Relaxed crystal structures

Ga2Te5 (Cmc21), relaxed in r2SCAN+rVV10:
{"group": "Cmc2_1", "cell": {"a": 4.163, "b": 16.075, "c": 13.543}, "sites": [["Ga", "4a", 0, 0.1132, 0.1588], ["Ga", "4a", 0, 0.5044, 0.316], ["Te", "4a", 0, 0.1034, 0.3575], ["Te", "4a", 0, 0.514, 0.1179], ["Te", "4a", 0, 0.261, 0.0849], ["Te", "4a", 0, 0.3561, 0.3866], ["Te", "4a", 0, 0.8085, 0.2351]]}

Ga2Te5 (P4/nnc), relaxed in r2SCAN+rVV10:
{"group": "P4/nnc", "origin": 1, "cell": {"a": 8.011, "c": 13.883}, "sites": [["Ga", "4c", 0.5, 0, 0], ["Ga", "4d", 0.5, 0, 0.25], ["Te", "4e", 0, 0, 0.1376], ["Te", "16k", 0.1835, 0.33, 0.1257]]}
